Relaxed structures from a DFT study of gaseous AlHEt; name: ethylhydridoaluminium

They can include metastable forms and fragments. An ion may have rearranged or come apart. Learned potentials proposed many of the starting structures.

The neutral form of AlHEt (1 Al, 2 C and 6 H atoms, doublet), relaxed in ωB97X-D3(BJ):
9
pbc="F F F"
Al -0.689 -0.303 -1.801
H -0.418 0.526 -3.15
C -0.024 -0.428 1.14
C 0.208 0.338 -0.166
H -1.084 -0.444 1.409
H 0.297 -1.469 1.054
H 0.52 0.015 1.98
H 1.28 0.373 -0.409
H -0.09 1.391 -0.056

The cation of AlHEt (1 Al, 2 C and 6 H atoms, charge +1, singlet), relaxed in ωB97X-D3(BJ):
9
pbc="F F F"
Al -0.324 0.1 -1.791
H -0.887 -0.329 -3.175
C -0.058 -0.456 1.029
C 0.336 0.569 -0.059
H -1.14 -0.54 1.142
H 0.345 -1.45 0.824
H 0.347 -0.131 1.988
H 1.425 0.668 -0.137
H -0.044 1.569 0.18

The anion of AlHEt (1 Al, 2 C and 6 H atoms, charge -1, singlet), relaxed in ωB97X-D3(BJ):
9
pbc="F F F"
Al -0.818 -0.477 -1.818
H -0.257 0.672 -2.937
C -0.006 -0.405 1.128
C 0.177 0.318 -0.21
H -1.065 -0.439 1.411
H 0.32 -1.45 1.055
H 0.543 0.051 1.968
H 1.245 0.36 -0.477
H -0.139 1.37 -0.12
